Relaxed structures from a DFT study of gaseous PbF4; name: lead tetrafluoride

They can include metastable forms and fragments. An ion may have rearranged or come apart. Learned potentials proposed many of the starting structures.

The neutral form of PbF4 (4 F and 1 Pb atoms, singlet), relaxed in ωB97X-D3(BJ):
5
pbc="F F F"
Pb 0.001 0 -0.001
F -0.281 -1.391 -1.371
F -1.731 0.815 0.472
F 0.8 -0.811 1.608
F 1.211 1.387 -0.708

The cation of PbF4 (4 F and 1 Pb atoms, charge +1, doublet), relaxed in ωB97X-D3(BJ):
5
pbc="F F F"
Pb -0.156 0.016 0.429
F -0.283 -0.657 -1.536
F -1.403 1.456 0.65
F 0.623 -1.373 1.496
F 1.219 0.559 -1.039

The anion of PbF4 (4 F and 1 Pb atoms, charge -1, doublet), relaxed in ωB97X-D3(BJ):
5
pbc="F F F"
Pb 0.004 -0.005 0.003
F -1.918 0.576 -0.666
F 1.183 1.73 0.288
F 0.911 -1.243 -1.459
F -0.18 -1.059 1.834
